Relaxed point defects in Ca3BN3 (P4/mmm)

Each is one defect in a periodic cell, named by the atoms that it adds and removes. Nearby atoms may have rearranged, and its site needn't be the most stable one. Unless it was free, the lattice is the bulk crystal's, which may come from another functional.

One N vacancy (B8Ca24N23, charge +3), relaxed in r2SCAN:
55
Lattice="-7.0952 -7.0952 0 7.0952 -7.0952 0 0 -7.0952 8.1073" pbc="T T T"
Ca -0.157 -10.492 0
N 1.771 -9.022 -0.001
Ca 0.001 -7.091 -0.001
Ca 0 -3.553 -0.001
Ca -3.39 -3.395 0.001
Ca -1.757 -12.416 2.282
Ca -5.322 -8.853 2.283
Ca -1.775 -8.868 2.306
Ca 1.773 -8.886 2.281
Ca 5.32 -8.868 2.304
Ca -1.792 -5.322 2.282
Ca 1.773 -5.323 2.26
Ca 1.774 -12.419 2.382
N 0.032 -14.159 2.706
N 0.032 -10.676 2.703
N 3.515 -10.677 2.704
N -3.539 -10.635 2.701
N -3.58 -7.064 2.705
N -0.01 -7.105 2.703
N 3.556 -7.104 2.705
N -0.01 -3.54 2.702
B -3.558 -10.653 4.048
B 0.008 -7.087 4.049
B 0.008 -3.559 4.048
B 0.009 -14.181 4.057
B 3.538 -14.182 4.056
B 0.008 -10.653 4.055
B 3.537 -10.654 4.056
B 3.537 -7.086 4.051
N 0.03 -17.772 5.4
N -3.581 -14.159 5.403
N -0.01 -14.199 5.403
N 3.556 -14.2 5.403
N -3.581 -10.676 5.399
N -0.011 -10.635 5.401
N 3.555 -10.635 5.402
N 0.031 -7.064 5.401
Ca -5.323 -12.417 5.723
Ca -1.775 -15.966 5.8
Ca 1.773 -15.981 5.824
Ca -1.792 -12.418 5.823
Ca 1.773 -12.417 5.844
Ca 5.338 -12.419 5.823
Ca -1.775 -8.871 5.799
Ca 1.773 -8.853 5.822
N -1.62 -19.513 8.106
N -1.775 -15.964 8.106
N -5.321 -15.812 8.104
Ca -3.39 -14.346 8.104
Ca 6.937 -14.344 8.104
Ca 3.546 -14.188 8.105
N -1.931 -12.419 8.105
N 1.774 -12.418 8.105
Ca 3.546 -10.648 8.106
N -1.775 -8.87 8.104

One N vacancy (B8Ca24N23, charge -3), loosely relaxed in r2SCAN:
55
Lattice="-7.0952 -7.0952 0 7.0952 -7.0952 0 0 -7.0952 8.1073" pbc="T T T"
Ca 3.536 -3.568 0.001
N -1.766 -1.78 0.001
Ca -0.083 -10.559 0.056
Ca -3.462 -7.175 0.058
Ca 1.79 -5.295 2.25
Ca -1.763 -12.357 2.296
Ca -5.281 -8.871 2.283
Ca -1.811 -8.903 2.346
Ca 1.78 -8.922 2.282
Ca 5.291 -8.883 2.276
Ca -1.841 -5.314 2.296
Ca 1.812 -12.382 2.412
N -0.007 -14.205 2.707
N -3.633 -10.662 2.699
N 0.075 -10.646 2.695
N 3.558 -10.565 2.693
N -3.561 -7.158 2.694
N 0.009 -7.091 2.706
N 3.547 -7.084 2.711
N -0.02 -3.539 2.705
B 7.065 -10.652 4.049
B -3.539 -14.168 4.055
B -0.014 -14.194 4.055
B 3.545 -13.865 4.055
B 3.57 -10.957 4.053
B -3.238 -10.678 4.052
B -0.304 -10.648 4.055
B -0.004 -7.087 4.051
N -0.004 -17.74 5.396
N 3.552 -14.264 5.409
N -3.559 -14.174 5.402
N -0.017 -14.217 5.4
N -3.639 -10.679 5.409
N 0.076 -10.638 5.411
N 3.574 -10.558 5.406
N 0.027 -7.078 5.399
Ca -1.802 -15.991 5.83
Ca 1.823 -15.98 5.819
Ca -5.309 -12.386 5.76
Ca -1.775 -12.371 5.799
Ca 1.816 -12.388 5.784
Ca 5.271 -12.42 5.799
Ca -1.802 -8.912 5.769
Ca 1.787 -8.908 5.821
N -1.739 -19.518 8.101
N -1.776 -15.966 8.103
N 1.766 -15.996 8.103
N -5.326 -15.917 8.105
Ca 0.016 -14.179 8.106
Ca 3.532 -14.179 8.054
N -1.801 -12.415 8.103
N 1.775 -12.428 8.102
Ca 0.014 -10.66 8.056
Ca -3.469 -10.569 8.105
Ca -0.087 -7.182 8.104

One N vacancy (B8Ca24N23, charge +1), loosely relaxed in r2SCAN:
55
Lattice="-7.0952 -7.0952 0 7.0952 -7.0952 0 0 -7.0952 8.1073" pbc="T T T"
N 5.317 -8.872 0.001
Ca -3.468 -7.176 0.001
Ca 0.013 -7.088 -0.001
Ca 3.532 -7.079 0
Ca 3.533 -3.563 0
Ca -0.078 -0.083 0.001
Ca -1.766 -12.411 2.256
Ca 1.771 -12.416 2.32
Ca -5.323 -8.861 2.257
Ca -1.776 -8.862 2.276
Ca 1.772 -8.874 2.264
Ca 5.319 -8.864 2.278
Ca -1.784 -5.314 2.261
Ca 1.774 -5.317 2.265
N 0.01 -14.18 2.702
N 0.011 -10.652 2.7
N 3.534 -10.652 2.701
N -3.541 -10.634 2.709
N -3.562 -7.084 2.701
N -0.007 -7.099 2.709
N 3.553 -7.101 2.711
N -0.009 -3.537 2.71
B 0.002 -10.645 4.049
B -3.551 -7.095 4.049
B 0 -14.19 4.051
B -3.55 -10.646 4.055
B 3.545 -10.644 4.05
B 0.002 -7.095 4.055
B 3.545 -7.097 4.057
B 0.001 -3.55 4.056
N 0.011 -17.751 5.404
N -3.561 -14.185 5.406
N -0.009 -14.201 5.397
N 3.554 -14.203 5.395
N -3.56 -10.656 5.403
N -0.006 -10.642 5.395
N 3.553 -10.639 5.396
N 0.012 -7.087 5.404
Ca -1.772 -15.973 5.825
Ca 1.773 -15.975 5.843
Ca -5.322 -12.419 5.784
Ca -1.783 -12.426 5.846
Ca 1.774 -12.423 5.836
Ca 5.327 -12.424 5.846
Ca -1.774 -8.878 5.829
Ca 1.772 -8.867 5.842
N -1.733 -19.514 8.104
Ca -0.079 -17.656 8.104
N -1.781 -15.965 8.104
N 1.781 -16.012 8.105
N -5.32 -15.92 8.105
N -1.817 -12.413 8.106
N 1.77 -12.416 8.104
Ca 0.014 -10.654 8.105
Ca -3.467 -10.56 8.104

One N vacancy (B8Ca24N23, charge -1, atomic moments summing to 0.8 μB), loosely relaxed in r2SCAN:
55
Lattice="-7.0952 -7.0952 0 7.0952 -7.0952 0 0 -7.0952 8.1073" pbc="T T T"
N -1.756 -12.43 0.023
N 1.751 -12.433 0.027
Ca 0.002 -10.637 0.002
N -5.347 -8.839 0.024
N 5.346 -8.839 0.026
Ca -3.547 -7.091 0.01
Ca 3.545 -7.092 0.009
Ca 0 -3.543 0.015
Ca -1.768 -8.853 2.242
Ca 1.766 -8.854 2.24
Ca -1.764 -5.325 2.241
Ca 1.762 -5.324 2.24
Ca -1.812 -12.382 2.293
Ca 1.81 -12.383 2.295
Ca -5.308 -8.886 2.317
Ca 5.306 -8.887 2.317
N -3.55 -10.636 2.709
N -0.001 -10.624 2.682
N 3.549 -10.636 2.705
N -3.516 -7.087 2.681
N 0 -7.095 2.733
N 3.517 -7.088 2.68
N -0.002 -3.588 2.688
B 0 -17.709 4.041
B -0.001 -10.653 4.032
B -3.565 -7.096 4.034
B 3.562 -7.096 4.032
B -3.549 -10.637 4.058
B 3.548 -10.637 4.054
B 0 -7.097 4.076
B 0.009 -14.298 4.17
N -0.001 -17.789 5.391
N -3.59 -14.191 5.381
N 3.591 -14.191 5.382
N -3.542 -10.643 5.401
N -0.001 -10.611 5.379
N 3.542 -10.643 5.397
N 0 -7.101 5.421
N -0.001 -14.176 5.55
Ca -1.736 -15.93 5.807
Ca 1.737 -15.931 5.807
Ca -1.738 -12.46 5.811
Ca 1.737 -12.461 5.811
Ca -5.308 -12.405 5.86
Ca 5.308 -12.406 5.856
Ca -1.785 -8.882 5.861
Ca 1.785 -8.882 5.86
Ca -0.001 -7.089 7.97
N -1.79 -15.974 8.106
N 1.788 -15.972 8.105
Ca 0 -14.192 8.054
N -1.783 -12.399 8.1
N 1.783 -12.399 8.101
Ca -3.546 -10.641 8.099
Ca 3.543 -10.64 8.098

One N vacancy (B8Ca24N23, charge +2, atomic moments summing to 0.3 μB), loosely relaxed in r2SCAN:
55
Lattice="-7.0952 -7.0952 0 7.0952 -7.0952 0 0 -7.0952 8.1073" pbc="T T T"
N 1.775 -8.966 0
N -1.774 -8.875 0
N -5.323 -8.769 0
N -1.87 -5.319 0.001
N 1.772 -5.327 0
N -1.776 -1.776 -0.001
Ca -1.769 -12.417 2.27
Ca 1.775 -12.416 2.306
Ca -5.323 -8.864 2.272
Ca -1.775 -8.866 2.288
Ca 1.772 -8.877 2.272
Ca 5.322 -8.867 2.288
Ca -1.781 -5.322 2.273
Ca 1.773 -5.32 2.265
N 0.027 -14.165 2.693
N 0.024 -10.67 2.69
N 3.522 -10.67 2.692
N -3.538 -10.635 2.715
N -3.575 -7.07 2.692
N -0.009 -7.106 2.715
N 3.555 -7.105 2.717
N -0.011 -3.54 2.716
B 0.007 -14.183 4.043
B 3.54 -14.184 4.042
B 0.005 -10.651 4.04
B 3.54 -10.651 4.042
B -3.557 -14.184 4.063
B -7.09 -10.652 4.062
B -3.555 -10.651 4.06
B 0.007 -7.089 4.061
N 0.024 -17.766 5.412
N -3.576 -14.165 5.413
N -0.009 -14.2 5.389
N 3.555 -14.201 5.388
N -3.574 -10.669 5.41
N -0.011 -10.635 5.386
N 3.556 -10.634 5.388
N 0.025 -7.07 5.411
Ca -1.774 -15.966 5.818
Ca 1.773 -15.973 5.835
Ca -5.323 -12.417 5.801
Ca -1.781 -12.42 5.835
Ca 1.774 -12.418 5.842
Ca 5.326 -12.421 5.835
Ca -1.775 -8.871 5.818
Ca 1.773 -8.866 5.835
N -1.676 -19.511 8.106
Ca -0.125 -17.611 8.105
Ca -3.42 -14.316 8.105
Ca 0.003 -14.186 8.105
Ca 3.542 -14.182 8.104
Ca 0.01 -10.65 8.103
Ca 3.537 -10.652 8.103
Ca -3.425 -10.519 8.105
Ca -0.131 -7.224 8.104

One N vacancy (B8Ca24N23, charge -2, atomic moments summing to 0.4 μB), loosely relaxed in r2SCAN:
55
Lattice="-7.0952 -7.0952 0 7.0952 -7.0952 0 0 -7.0952 8.1073" pbc="T T T"
N -1.799 -8.879 0.019
N 1.796 -8.877 0.019
N -5.343 -8.841 0.002
N 5.342 -8.841 0.006
Ca -3.549 -7.088 0.003
Ca 3.55 -7.089 0.003
Ca -0.001 -3.536 0.031
Ca 1.777 -8.851 2.248
Ca -1.779 -8.85 2.249
Ca -1.752 -5.3 2.25
Ca -1.802 -12.391 2.262
Ca 1.797 -12.393 2.267
Ca -5.373 -8.845 2.335
Ca 5.37 -8.846 2.336
Ca 1.749 -5.299 2.251
N -3.551 -10.623 2.704
N -0.002 -10.624 2.68
N 3.55 -10.624 2.698
N -3.513 -7.066 2.684
N -0.001 -7.096 2.721
N 3.514 -7.068 2.683
N -0.002 -3.61 2.7
B 3.529 -14.191 4.036
B -0.002 -10.658 4.029
B 3.547 -10.631 4.046
B 3.562 -7.094 4.035
B 0.003 -17.517 4.056
B -3.55 -10.629 4.052
B -0.001 -7.109 4.064
B 0.012 -14.534 4.239
N -0.001 -17.81 5.41
N -3.592 -14.196 5.384
N 3.594 -14.197 5.385
N -3.529 -10.651 5.396
N 3.53 -10.65 5.39
N -0.002 -10.635 5.374
N 0 -7.122 5.408
N 0.001 -14.187 5.597
Ca -1.726 -15.953 5.813
Ca 1.73 -15.956 5.813
Ca -1.728 -12.483 5.811
Ca 1.728 -12.484 5.812
Ca -5.32 -12.394 5.834
Ca 5.319 -12.394 5.831
Ca -1.783 -8.887 5.856
Ca 1.782 -8.887 5.853
Ca -0.003 -7.075 7.973
N -1.768 -19.508 8.103
N 1.763 -19.511 8.106
Ca -0.001 -17.724 8.081
Ca -0.002 -14.195 8.064
N -1.782 -12.402 8.102
N 1.781 -12.402 8.104
Ca -3.534 -10.637 8.105
Ca 3.532 -10.637 8.101

One Ca vacancy (B8Ca23N24, charge -2), loosely relaxed in r2SCAN:
55
Lattice="-7.0952 -7.0952 0 7.0952 -7.0952 0 0 -7.0952 8.1073" pbc="T T T"
N -5.318 -8.843 0.047
N -1.798 -5.32 0.049
Ca 0.076 -14.115 0.074
N -1.746 -12.417 0.051
Ca 0.072 -10.72 0.065
Ca 3.472 -10.726 0.075
N 1.774 -8.899 0.051
Ca -3.619 -7.014 0.066
Ca -1.772 -8.867 2.209
Ca 5.321 -8.868 2.21
Ca 1.775 -5.319 2.178
Ca -1.697 -12.412 2.299
Ca 1.772 -8.941 2.302
Ca -5.323 -8.787 2.302
Ca -1.855 -5.32 2.298
N -3.57 -10.665 2.635
N 0.023 -7.071 2.633
N 3.524 -7.07 2.635
N 0.023 -3.572 2.638
N -0.131 -14.32 2.783
N -0.13 -10.51 2.789
N 3.674 -10.511 2.784
N -3.417 -7.228 2.787
B -3.541 -10.635 3.977
B -0.007 -7.101 3.975
B 3.553 -7.101 3.977
B -0.007 -3.542 3.98
B -0.046 -14.234 4.111
B -0.044 -10.598 4.117
B 3.589 -10.597 4.113
B -3.502 -7.141 4.115
N -0.026 -17.712 5.325
N -3.522 -14.218 5.322
N -3.521 -10.615 5.322
N -0.029 -7.122 5.32
N 0.007 -14.179 5.462
N 3.539 -14.181 5.466
N 0.009 -10.652 5.468
N 3.537 -10.649 5.464
Ca -5.321 -12.42 5.654
Ca 1.776 -12.42 5.745
Ca -1.771 -15.966 5.835
Ca -1.775 -8.871 5.835
Ca 1.774 -15.984 5.901
Ca -1.798 -12.419 5.903
Ca 5.341 -12.419 5.904
Ca 1.771 -8.847 5.899
N -5.326 -12.413 7.787
N 1.769 -12.415 8.038
Ca -3.538 -17.735 8.104
N -1.782 -15.961 8.064
Ca -0.009 -14.199 8.101
Ca 3.552 -14.194 8.099
Ca -0.01 -10.63 8.104
N -1.775 -8.863 8.064

One B vacancy (B7Ca24N24, charge -3), loosely relaxed in r2SCAN:
55
Lattice="-7.0952 -7.0952 0 7.0952 -7.0952 0 0 -7.0952 8.1073" pbc="T T T"
Ca -3.545 -10.641 0.002
Ca 0.001 -10.649 0.003
Ca 3.546 -10.641 0.002
Ca -3.546 -7.099 0.002
Ca 3.553 -7.097 0.001
Ca 0.002 -3.55 0.001
N -1.791 -8.895 0.067
N 1.794 -8.889 0.065
Ca -0.001 -7.094 0.079
N -1.797 -5.296 0.066
N 1.802 -5.301 0.066
Ca -1.653 -12.536 2.242
Ca 1.656 -12.535 2.24
Ca -5.436 -8.753 2.243
Ca 5.438 -8.752 2.244
N 0.005 -14.193 2.27
Ca -1.797 -8.893 2.279
Ca 1.798 -8.894 2.274
Ca -1.799 -5.299 2.281
Ca 1.801 -5.297 2.279
N -3.542 -10.645 2.71
N 0.001 -10.625 2.708
N 3.544 -10.645 2.711
N -3.531 -7.096 2.712
N 0.001 -7.097 2.714
N 3.531 -7.097 2.71
N 0 -3.562 2.714
B -3.546 -10.642 4.054
B 0.001 -10.639 4.052
B 3.548 -10.644 4.055
B -3.544 -7.095 4.055
B 0.001 -7.097 4.055
B 3.545 -7.097 4.053
B -0.001 -3.55 4.057
N -0.001 -17.754 5.4
N -3.563 -14.191 5.397
N 3.564 -14.19 5.398
N -3.55 -10.641 5.399
N 0.001 -10.627 5.395
N 3.552 -10.643 5.399
N 0.001 -7.098 5.397
N 0.004 -14.193 5.836
Ca -5.3 -12.394 5.829
Ca 5.302 -12.396 5.83
Ca -1.799 -8.892 5.827
Ca 1.802 -8.894 5.831
Ca -1.656 -15.846 5.864
Ca 1.66 -15.849 5.862
Ca -1.653 -12.536 5.861
Ca 1.658 -12.532 5.863
N -5.297 -12.395 8.04
N 5.295 -12.393 8.038
N -1.794 -8.894 8.037
N 1.795 -8.894 8.039
Ca -0.002 -7.09 8.038

One B vacancy (B7Ca24N24, charge -2, atomic moments summing to 0.7 μB), relaxed in r2SCAN:
55
Lattice="-7.0952 -7.0952 0 7.0952 -7.0952 0 0 -7.0952 8.1073" pbc="T T T"
N -1.79 -8.885 0.039
N 1.795 -8.884 0.036
Ca 0.002 -7.105 0.016
N -1.784 -5.303 0.033
N 1.79 -5.304 0.036
Ca -3.551 -3.552 -0.001
Ca -1.689 -12.499 2.263
Ca 1.695 -12.494 2.258
Ca -1.786 -8.883 2.262
Ca 1.788 -8.883 2.26
Ca -5.401 -8.787 2.261
Ca 5.403 -8.786 2.261
Ca -1.789 -5.306 2.263
Ca 1.789 -5.307 2.264
N 0.003 -14.192 2.378
N -3.543 -10.647 2.708
N 0.001 -10.625 2.708
N 3.546 -10.645 2.708
N -3.527 -7.097 2.71
N 0.001 -7.095 2.709
N 3.529 -7.097 2.708
N 0.002 -3.568 2.71
B -3.546 -10.643 4.053
B 0.001 -10.632 4.052
B 3.548 -10.643 4.053
B -3.536 -7.096 4.054
B 0.001 -7.095 4.053
B 3.537 -7.096 4.052
B 0.001 -3.56 4.055
N 0.001 -17.758 5.399
N -3.567 -14.191 5.396
N 3.567 -14.191 5.398
N -3.55 -10.638 5.398
N 0.001 -10.625 5.396
N 3.55 -10.64 5.398
N 0.001 -7.095 5.397
N 0.001 -14.188 5.727
Ca -1.695 -12.501 5.846
Ca 1.696 -12.499 5.849
Ca -5.305 -12.404 5.849
Ca 5.309 -12.404 5.847
Ca -1.785 -8.885 5.846
Ca -1.692 -15.886 5.852
Ca 1.691 -15.885 5.852
Ca 1.79 -8.885 5.85
Ca -3.544 -17.736 8.104
Ca 0.002 -17.736 8.106
Ca -3.546 -14.19 8.105
Ca 3.549 -14.191 8.106
N -5.307 -12.403 8.073
N 5.305 -12.402 8.075
Ca 0.002 -10.639 8.106
N -1.791 -8.888 8.076
N 1.791 -8.888 8.079
Ca 0 -7.094 8.088

One interstitial N atom (B8Ca24N25, charge +1), relaxed in r2SCAN:
57
Lattice="-7.0952 -7.0952 0 7.0952 -7.0952 0 0 -7.0952 8.1073" pbc="T T T"
Ca -0.084 -10.555 0.002
Ca 3.733 -10.455 0.003
Ca -3.468 -7.177 0.001
Ca 0.004 -7.093 0.001
N -5.738 -5.789 0.001
Ca 0.021 -3.569 0.002
Ca 3.551 -3.56 0.001
Ca -1.758 -12.426 2.258
Ca 1.774 -12.415 2.273
Ca -5.335 -8.855 2.266
Ca -1.771 -8.867 2.264
Ca 1.783 -8.877 2.265
Ca 5.324 -8.867 2.311
Ca -1.793 -5.307 2.261
Ca 1.776 -5.319 2.256
N 0.015 -10.658 2.674
N -3.541 -10.64 2.655
N -3.561 -7.078 2.676
N -0.004 -7.093 2.658
N 3.547 -7.09 2.739
N 0.001 -3.553 2.736
N -0.023 -14.212 2.761
N 3.574 -10.616 2.758
B 0.007 -10.653 4.023
B -3.535 -10.631 4.002
B -3.555 -7.085 4.025
B -0.014 -7.104 4.005
B 0.008 -17.75 4.082
B -3.555 -14.181 4.084
B -0.013 -14.198 4.106
B 3.559 -10.632 4.102
N -3.525 -10.618 5.346
N -0.029 -7.12 5.35
N 0.014 -17.757 5.431
N -3.563 -14.176 5.434
N 3.547 -14.188 5.371
N 0 -10.649 5.369
N 3.549 -10.642 5.449
N -0.006 -14.188 5.453
Ca -1.772 -15.966 5.841
Ca 1.783 -15.977 5.84
Ca -5.321 -12.419 5.832
Ca -1.792 -12.404 5.844
Ca 1.775 -12.418 5.847
Ca 5.336 -12.43 5.846
Ca -1.773 -8.871 5.793
Ca 1.758 -8.86 5.839
N -1.752 -19.519 8.104
N 2.188 -19.041 8.105
N -5.322 -15.959 8.105
N -1.778 -15.962 8.105
N 1.78 -15.973 8.105
N 5.319 -15.961 8.104
Ca 3.521 -14.159 8.106
N -1.789 -12.414 8.105
N 1.77 -12.414 8.103
Ca -0.181 -7.286 8.105

One interstitial N atom (B8Ca24N25, charge +3), loosely relaxed in r2SCAN:
57
Lattice="-7.0952 -7.0952 0 7.0952 -7.0952 0 0 -7.0952 8.1073" pbc="T T T"
Ca -3.465 -10.691 0.034
Ca -0.088 -10.593 0.032
N 1.777 -9.003 0.019
N -5.321 -8.285 0.02
Ca 0.086 -7.104 0.009
Ca 3.46 -7.092 0.009
N -5.326 -5.914 0.014
N 1.769 -5.192 0.016
Ca -0.084 -3.589 0.031
Ca -3.465 -3.511 0.03
N -5.324 -7.098 0.647
Ca -1.798 -12.423 2.288
Ca -1.755 -8.864 2.288
Ca 1.772 -8.906 2.275
Ca 5.305 -8.864 2.289
Ca -1.76 -5.328 2.291
Ca 1.775 -5.286 2.278
Ca 1.775 -12.544 2.366
Ca -5.325 -8.746 2.37
N 0.016 -10.698 2.694
N 3.529 -10.696 2.696
N -3.566 -10.591 2.697
N 0.022 -7.097 2.686
N 3.521 -7.1 2.686
N 0.016 -3.5 2.698
N -0.108 -14.189 2.864
N -3.442 -7.098 2.863
B -7.069 -10.649 4.044
B -3.576 -10.645 4.043
B 0.025 -10.642 4.041
B 3.519 -10.64 4.042
B -0.012 -7.096 4.028
B 3.555 -7.098 4.029
B -0.04 -14.19 4.204
B 3.585 -14.192 4.203
N 0.03 -17.798 5.394
N -3.52 -14.191 5.38
N -3.58 -10.698 5.393
N 0.029 -10.585 5.391
N 3.515 -10.583 5.392
N -0.032 -7.094 5.38
N 0.02 -14.19 5.549
N 3.526 -14.192 5.548
Ca -1.711 -16.014 5.789
Ca -5.322 -12.468 5.76
Ca -1.715 -12.371 5.788
Ca 5.257 -12.369 5.787
Ca -1.836 -8.918 5.787
Ca 1.771 -8.817 5.764
Ca 1.771 -15.99 5.87
Ca 1.773 -12.391 5.863
Ca -3.136 -14.186 7.891
Ca 6.678 -14.189 7.89
N -1.784 -19.48 8.092
N -1.761 -16.005 8.092
N -1.755 -12.383 8.095
N -1.791 -8.901 8.092

One interstitial N atom (B8Ca24N25, charge -1), loosely relaxed in r2SCAN:
57
Lattice="-7.0952 -7.0952 0 7.0952 -7.0952 0 0 -7.0952 8.1073" pbc="T T T"
Ca 0.056 -14.103 0.011
N -1.762 -12.401 0.005
Ca 0.058 -10.706 0.01
Ca 3.446 -10.709 0.007
Ca -3.553 -10.612 0.011
N -1.797 -8.857 0.009
N 1.754 -8.889 0.003
N 5.295 -8.854 0.005
N -5.34 -8.824 0.011
Ca -0.036 -7.106 0.008
Ca 3.541 -7.094 0.01
Ca -3.647 -7.005 0.012
N -1.827 -5.312 0.009
N 1.748 -5.305 0.011
Ca -0.044 -3.507 0.008
N 1.75 -12.403 0.684
Ca -1.761 -12.403 2.244
Ca -1.797 -8.851 2.244
Ca 1.75 -8.894 2.241
Ca 5.304 -8.856 2.247
Ca 1.754 -5.311 2.19
Ca -5.344 -8.822 2.257
Ca -1.834 -5.308 2.259
N -3.576 -10.642 2.617
N -0.01 -7.073 2.616
N 3.513 -7.072 2.616
N -0.013 -3.549 2.617
Ca 1.753 -12.402 2.731
N -0.072 -14.226 2.824
N -0.078 -10.575 2.828
N 3.579 -10.576 2.827
N -3.519 -7.133 2.825
B -3.536 -10.598 3.96
B 7.04 -10.601 3.961
B -0.054 -7.115 3.96
B 3.555 -7.114 3.96
B -0.052 -14.205 4.166
B 3.557 -14.208 4.167
B -0.053 -10.6 4.169
B 3.555 -10.6 4.168
N -0.075 -17.676 5.302
N -3.516 -14.233 5.301
N -3.515 -10.577 5.302
N -0.077 -7.139 5.301
Ca -5.344 -12.402 5.392
N -0.011 -14.161 5.509
N 3.515 -14.166 5.511
N -0.01 -10.643 5.512
N 3.511 -10.642 5.512
Ca -1.793 -15.954 5.88
Ca 1.75 -15.991 5.868
Ca -1.834 -12.405 5.877
Ca 1.754 -12.403 5.947
Ca 5.336 -12.409 5.87
Ca -1.793 -8.859 5.876
Ca 1.75 -8.823 5.88
N -5.344 -12.408 7.442

One interstitial N atom (B8Ca24N25, charge -3), loosely relaxed in r2SCAN:
57
Lattice="-7.0952 -7.0952 0 7.0952 -7.0952 0 0 -7.0952 8.1073" pbc="T T T"
N -1.774 -12.376 0
N -1.779 -8.881 -0.001
N 1.775 -8.848 0.004
N 1.772 -5.312 0.002
Ca -0.027 -14.18 0.069
Ca -3.524 -7.079 0.072
Ca 1.768 -8.856 2.239
Ca 1.773 -5.302 2.24
Ca 1.771 -12.513 2.307
Ca -1.78 -12.435 2.273
Ca -1.772 -8.819 2.273
Ca 5.315 -8.821 2.27
Ca -5.328 -8.747 2.306
Ca -1.779 -5.341 2.273
N -0.274 -14.175 2.691
N -3.559 -10.635 2.708
N 0.006 -10.621 2.704
N 3.532 -10.62 2.707
N -3.289 -7.085 2.68
N 0.069 -7.081 2.711
N 3.469 -7.082 2.703
N 0.006 -3.544 2.707
N 1.773 -14.179 4.048
B 3.243 -14.179 4.05
B 0.008 -10.623 4.048
B 3.483 -7.08 4.046
B 0.302 -14.176 4.053
B -7.084 -10.633 4.051
B -3.561 -10.63 4.052
B 3.532 -10.621 4.05
B 0.061 -7.08 4.054
N 0.012 -17.73 5.395
N -3.62 -14.173 5.389
N -0.257 -14.17 5.425
N 3.811 -14.173 5.416
N -3.559 -10.631 5.396
N 0.006 -10.616 5.391
N 3.537 -10.615 5.394
N 0.074 -7.078 5.397
Ca -1.774 -15.911 5.83
Ca 1.773 -15.839 5.803
Ca 1.772 -12.515 5.796
Ca -1.777 -12.434 5.831
Ca 5.323 -12.434 5.835
Ca -1.774 -8.815 5.828
Ca -5.319 -12.399 5.867
Ca 1.773 -8.859 5.867
Ca -0.024 -14.179 8.024
Ca 3.571 -14.173 8.029
N 1.767 -19.502 8.102
Ca -3.553 -17.723 8.102
Ca 0.005 -17.718 8.106
Ca 3.54 -17.724 8.103
N -5.322 -15.941 8.101
N -1.771 -12.376 8.106
Ca 0.003 -10.624 8.1
N -1.777 -8.877 8.103

One interstitial N atom (B8Ca24N25, charge +2, atomic moments summing to 0.7 μB), loosely relaxed in r2SCAN:
57
Lattice="-7.0952 -7.0952 0 7.0952 -7.0952 0 0 -7.0952 8.1073" pbc="T T T"
Ca -3.483 -10.665 0.029
Ca -0.066 -10.622 0.031
N 1.778 -8.999 0.018
Ca 0.071 -7.103 0.014
Ca 3.475 -7.089 0.013
N 1.768 -5.193 0.015
Ca -0.064 -3.559 0.027
Ca -3.484 -3.538 0.027
N -5.322 -7.098 0.635
Ca 1.775 -12.564 2.309
Ca -1.806 -12.419 2.285
Ca -1.745 -8.868 2.283
Ca 1.77 -8.913 2.273
Ca 5.294 -8.866 2.284
Ca -5.325 -8.727 2.317
Ca -1.749 -5.325 2.285
Ca 1.775 -5.282 2.271
N 0.015 -10.702 2.698
N 3.53 -10.7 2.698
N -3.565 -10.587 2.7
N 0.029 -7.098 2.672
N 3.513 -7.1 2.672
N 0.015 -3.497 2.7
N -0.129 -14.19 2.88
N -3.42 -7.1 2.882
B -7.073 -10.642 4.046
B -3.573 -10.638 4.047
B 0.021 -10.648 4.044
B 3.522 -10.646 4.044
B -0.017 -7.097 4.014
B 3.561 -7.098 4.015
B -0.047 -14.189 4.218
B 3.593 -14.193 4.219
N 0.019 -17.79 5.395
N -3.499 -14.192 5.363
N -3.571 -10.69 5.396
N 0.019 -10.591 5.393
N 3.524 -10.589 5.393
N -0.052 -7.095 5.363
N 0.024 -14.187 5.562
N 3.522 -14.191 5.563
Ca -1.713 -16.001 5.813
Ca -5.323 -12.484 5.776
Ca -1.718 -12.38 5.813
Ca 5.258 -12.382 5.815
Ca -1.833 -8.905 5.813
Ca 1.77 -8.802 5.782
Ca 1.77 -15.989 5.867
Ca 1.775 -12.391 5.865
Ca -3.189 -14.191 7.937
Ca 6.734 -14.194 7.938
N -1.746 -16.002 8.101
N -5.321 -15.442 8.062
N -5.324 -12.95 8.054
N -1.738 -12.382 8.102
N 5.291 -12.382 8.102
N -1.813 -8.906 8.1

One interstitial Ca atom (B8Ca25N24, charge +2), loosely relaxed in r2SCAN:
57
Lattice="-7.0952 -7.0952 0 7.0952 -7.0952 0 0 -7.0952 8.1073" pbc="T T T"
Ca 3.556 -10.624 0.001
N 1.774 -8.876 0.043
N 1.77 -5.317 0.048
Ca -0.012 -3.573 0.003
Ca 3.559 -3.576 0.001
N 1.769 -12.37 0.117
N -5.32 -8.915 0.119
Ca -5.319 -7.095 1.293
Ca -1.758 -12.433 2.231
Ca -1.794 -8.85 2.234
Ca 5.337 -8.853 2.234
Ca -1.797 -5.339 2.231
Ca 1.772 -8.767 2.282
Ca 1.771 -5.42 2.288
Ca 1.771 -11.95 2.474
Ca -5.325 -9.334 2.476
N -0.035 -7.097 2.725
N 3.578 -7.096 2.722
N 0.011 -14.191 2.761
N -3.492 -10.751 2.755
N -0.064 -10.533 2.756
N 3.603 -10.535 2.755
N -3.557 -7.099 2.766
N -0.061 -3.658 2.756
B -3.524 -14.191 4.066
B 0.034 -14.19 4.108
B 3.513 -14.193 4.113
B -3.517 -10.724 4.101
B -0.035 -10.561 4.102
B 3.577 -10.562 4.101
B -0.028 -7.097 4.069
B -0.034 -3.633 4.102
N 0.018 -17.771 5.441
N -3.531 -14.192 5.413
N 0.03 -14.19 5.448
N -3.567 -10.672 5.44
N 0.019 -10.616 5.441
N 3.526 -10.616 5.441
N -0.02 -7.097 5.416
N 3.516 -14.193 5.453
Ca -1.711 -16.003 5.8
Ca -1.714 -12.385 5.798
Ca 5.257 -12.384 5.8
Ca -1.836 -8.907 5.798
Ca 1.77 -15.975 5.909
Ca -5.322 -12.421 5.916
Ca 1.776 -12.413 5.912
Ca 1.774 -8.871 5.916
Ca -3.206 -14.192 7.837
Ca 6.758 -14.19 7.844
Ca -0.014 -17.713 8.105
N -1.748 -15.969 8.067
Ca 0.042 -14.193 8.104
Ca 3.502 -14.188 8.104
N -1.745 -12.413 8.064
N 5.294 -12.413 8.065
N -1.803 -8.872 8.064
